Relaxed structures: Cc Cu2GeS3(010) on Pm-3m BaZrO3(110)

2 cells of Cu2GeS3(010) on 3 of BaZrO3(110), with [101] along [1-11]; the film is strained by −1.6% and −2.4% in the plane and +1.5% along its normal. The learned potential PET-MAD placed the film on the substrate, for up to three pairs of terminations. DFT then relaxed up to 6 Å on each side of the interface, with the rest of the substrate held and the rest of the film rigid, and the same atoms of each slab alone.

The interface (21 Ba, 32 Cu, 16 Ge, 63 O, 48 S and 21 Zr atoms), relaxed in r2SCAN+rVV10:
201
Lattice="4.1947 5.9322 0 -8.3894 5.9322 0 0 0 56" pbc="T T F"
O -6.289 4.788 6.637
O -2.095 4.788 6.637
O 2.1 4.788 6.637
Ba 0.002 0.053 7.631
O 0.003 2.798 7.579
Ba -4.193 5.985 7.631
Ba 0.002 5.985 7.631
O -4.192 8.73 7.579
O 0.003 8.73 7.579
Zr -2.096 3.191 7.704
Zr 2.099 3.191 7.704
Zr -2.096 9.123 7.704
O -6.291 7.266 9.025
O -2.097 7.266 9.025
O 2.098 7.266 9.025
O -2.099 4.259 9.351
O 2.096 4.259 9.351
O -2.099 10.191 9.351
O -4.194 5.914 10.634
O 0.001 5.914 10.634
Zr -6.292 5.969 10.635
Zr -2.097 5.969 10.635
Zr 2.097 5.969 10.635
O -4.194 11.846 10.634
Ba -4.194 2.973 10.681
Ba 0.001 2.973 10.681
Ba -4.194 8.905 10.681
O -2.097 1.483 12.133
O -6.292 4.449 12.133
O -2.097 4.449 12.133
O 2.097 4.449 12.133
O -6.292 7.415 12.133
O -2.097 7.415 12.133
Ba 0 0 13.616
O -4.195 2.966 13.616
Zr -2.097 2.966 13.616
O 0 2.966 13.616
Zr 2.097 2.966 13.616
Ba -4.195 5.932 13.616
Ba 0 5.932 13.616
O -4.195 8.898 13.616
Zr -2.097 8.898 13.616
O -2.097 1.483 15.099
O -6.292 4.449 15.099
O -2.097 4.449 15.099
O 2.097 4.449 15.099
O -6.292 7.415 15.099
O -2.097 7.415 15.099
O 0 0 16.582
Ba -4.195 2.966 16.582
Ba 0 2.966 16.582
Zr -6.292 5.932 16.582
O -4.195 5.932 16.582
Zr -2.097 5.932 16.582
O 0 5.932 16.582
Zr 2.097 5.932 16.582
Ba -4.195 8.898 16.582
O -2.097 1.483 18.065
O -6.292 4.449 18.065
O -2.097 4.449 18.065
O 2.097 4.449 18.065
O -6.292 7.415 18.065
O -2.097 7.415 18.065
Ba 0 0 19.548
O -4.195 2.966 19.548
Zr -2.097 2.966 19.548
O 0 2.966 19.548
Zr 2.097 2.966 19.548
Ba -4.195 5.932 19.548
Ba 0 5.932 19.548
O -4.195 8.898 19.548
Zr -2.097 8.898 19.548
O -2.097 1.483 21.032
O -6.292 4.449 21.032
O -2.097 4.449 21.032
O 2.097 4.449 21.032
O -6.292 7.415 21.032
O -2.097 7.415 21.032
Ba -4.163 2.956 22.462
Zr -2.096 5.909 22.505
Zr -6.309 5.973 22.491
O -4.207 5.959 22.489
O 0.002 5.958 22.512
Zr 2.096 5.958 22.541
Ba -4.205 8.93 22.493
O -4.184 11.798 22.488
Ba -0.024 2.955 22.553
O -2.046 4.222 23.747
O -2.048 10.338 23.927
O 2.054 4.362 24.001
O 2.224 7.241 24.109
O -2.15 7.31 24.104
O -6.352 7.358 24.125
O -0.008 8.597 25.147
Ba -4.206 6.1 25.332
Zr -2.033 9.023 25.348
O -4.141 8.959 25.38
O 0.005 2.86 25.532
Zr -2.198 3.089 25.51
Zr 2.063 3.068 25.51
Ba -0.105 5.894 25.451
Ba -0.075 0.065 25.616
O -2.402 4.794 26.268
O -5.561 4.403 26.751
O 2.035 4.607 26.902
S -5.574 7.414 27.949
S 1.37 7.5 27.966
S -0.754 4.821 28.366
Ge -5.708 5.159 28.369
Ge 1.376 5.256 28.474
S -3.621 10.59 28.497
Cu -1.146 2.707 28.784
Cu -3.758 8.377 28.841
S -4.23 4.588 29.92
Cu 0.188 8.261 29.885
Cu -2.058 5.346 30.144
S -2.074 7.607 30.113
Cu -6.112 8.219 30.065
S 0.093 1.678 30.317
S 2.149 4.524 30.376
Cu -4.19 11.336 30.534
Cu -5.025 5.284 31.939
S -5.203 7.542 32.041
S 0.997 7.643 31.962
Ge -3.108 8.186 31.998
Ge -1.08 2.295 32.059
S -1.054 4.612 32.063
Cu 1.049 5.407 32.133
S -2.979 10.489 32.169
S 0.061 1.604 33.94
S -2.036 7.536 33.94
S -4.188 4.613 33.966
S 2.104 4.613 33.966
Ge -2.095 5.232 34.005
Cu -6.187 8.29 33.977
Cu 0.105 8.29 33.977
Ge -4.192 11.165 34.005
Cu -0.977 2.356 35.816
S -1.012 4.603 35.811
Cu -3.074 8.288 35.816
S -3.109 10.535 35.811
Cu -5.167 5.321 35.874
Cu 1.125 5.321 35.874
S -5.21 7.569 35.881
S 1.082 7.569 35.881
S 0.005 1.646 37.723
Cu -1.994 5.324 37.712
S -2.093 7.579 37.723
Ge -6.292 8.199 37.687
Ge 0 8.199 37.687
Cu -4.092 11.257 37.712
S -4.133 4.57 37.752
S 2.16 4.57 37.752
Cu -0.943 2.358 39.646
S -1.042 4.613 39.636
S -5.182 7.536 39.609
S 1.11 7.536 39.609
Cu -3.041 8.29 39.646
S -3.139 10.545 39.636
Ge -5.241 5.232 39.675
Ge 1.051 5.232 39.675
S -4.158 4.603 41.48
S 2.134 4.603 41.48
Cu -2.021 5.321 41.543
Cu -6.22 8.288 41.485
Cu 0.072 8.288 41.485
Cu -4.118 11.254 41.543
S 0.033 1.637 41.551
S -2.064 7.569 41.551
Ge -1.049 2.267 43.356
S -0.987 4.57 43.422
Cu -5.14 5.324 43.381
Cu 1.152 5.324 43.381
S -5.239 7.579 43.393
S 1.053 7.579 43.393
Ge -3.146 8.199 43.356
S -3.084 10.502 43.422
S 0.05 1.604 45.286
S -4.197 4.637 45.319
S 2.095 4.637 45.319
Ge -2.085 5.225 45.338
S -2.048 7.536 45.286
Cu -6.19 8.304 45.3
Cu 0.102 8.304 45.3
Ge -4.183 11.157 45.338
S -0.995 4.594 47.132
S -3.092 10.526 47.132
Cu -0.969 2.303 47.233
S -5.247 7.547 47.229
S 1.046 7.547 47.229
Cu -3.067 8.235 47.233
Cu -5.079 5.238 47.347
Cu 1.213 5.238 47.347
Cu -2.416 5.605 48.491
Cu 3.876 5.605 48.491
Ge 1.796 2.65 48.598
Ge -0.302 8.582 48.598
S -0.032 1.728 49.259
S -2.13 7.66 49.259
S -4.195 4.632 49.376
S 2.097 4.632 49.376

The strained slab of Cc Cu2GeS3(010) alone (32 Cu, 16 Ge and 48 S atoms), relaxed in r2SCAN+rVV10:
96
Lattice="4.1947 5.9322 0 -8.3894 5.9322 0 0 0 34.56" pbc="T T F"
S -5.234 7.617 6.592
S 1.071 7.632 6.584
S -1.079 4.712 6.698
S -3.183 10.626 6.695
Cu -1.351 2.668 7.448
Ge -5.566 5.641 7.409
Ge 0.732 5.661 7.412
Cu -3.459 8.584 7.45
Cu -6.135 8.202 8.599
Cu 0.155 8.185 8.591
S -4.186 4.571 8.737
S 2.112 4.583 8.735
Cu -2.018 5.291 8.707
Cu -4.106 11.234 8.702
S 0.055 1.65 8.833
S -2.046 7.573 8.834
Ge -1.042 2.268 10.632
S -5.25 7.609 10.644
S 1.041 7.608 10.644
Ge -3.138 8.202 10.633
S -0.993 4.582 10.673
Cu -5.137 5.346 10.654
Cu 1.154 5.345 10.654
S -3.09 10.516 10.673
S 0.065 1.616 12.546
S -2.032 7.549 12.546
S -4.184 4.625 12.573
S 2.108 4.625 12.573
Ge -2.091 5.245 12.612
Cu -6.183 8.302 12.584
Cu 0.109 8.302 12.584
Ge -4.188 11.177 12.612
Cu -0.973 2.368 14.422
S -1.008 4.615 14.417
Cu -3.07 8.301 14.422
S -3.105 10.548 14.417
Cu -5.163 5.333 14.48
Cu 1.129 5.334 14.48
S -5.206 7.581 14.488
S 1.086 7.581 14.488
S 0.008 1.659 16.33
Cu -1.99 5.337 16.318
S -2.089 7.591 16.33
Ge -6.288 8.211 16.293
Ge 0.004 8.211 16.293
Cu -4.088 11.269 16.318
S -4.129 4.582 16.359
S 2.163 4.582 16.359
S -1.038 4.625 18.242
S -5.178 7.549 18.216
S 1.114 7.549 18.216
S -3.136 10.558 18.242
Cu -0.939 2.37 18.253
Ge -5.237 5.245 18.281
Ge 1.055 5.245 18.281
Cu -3.037 8.302 18.253
S -4.154 4.615 20.087
S 2.138 4.615 20.087
Cu -2.017 5.333 20.15
Cu -6.216 8.301 20.092
Cu 0.076 8.301 20.092
Cu -4.114 11.266 20.15
S 0.037 1.649 20.157
S -2.06 7.581 20.157
Ge -1.045 2.279 21.963
S -0.983 4.582 22.028
Cu -5.136 5.337 21.988
Cu 1.156 5.337 21.988
S -5.235 7.591 21.999
S 1.057 7.591 21.999
Ge -3.142 8.211 21.963
S -3.08 10.514 22.028
S 0.054 1.616 23.893
S -4.193 4.649 23.926
S 2.099 4.649 23.926
Ge -2.081 5.237 23.944
S -2.044 7.548 23.893
Cu -6.186 8.317 23.907
Cu 0.106 8.317 23.907
Ge -4.179 11.169 23.944
S -0.991 4.606 25.739
S -3.088 10.538 25.739
Cu -0.965 2.315 25.84
S -5.242 7.56 25.835
S 1.05 7.56 25.835
Cu -3.063 8.247 25.84
Cu -5.075 5.251 25.953
Cu 1.217 5.251 25.953
Cu -2.412 5.617 27.098
Cu 3.88 5.618 27.098
Ge 1.8 2.662 27.205
Ge -0.298 8.594 27.205
S -0.028 1.74 27.866
S -2.126 7.673 27.866
S -4.191 4.645 27.983
S 2.101 4.645 27.983
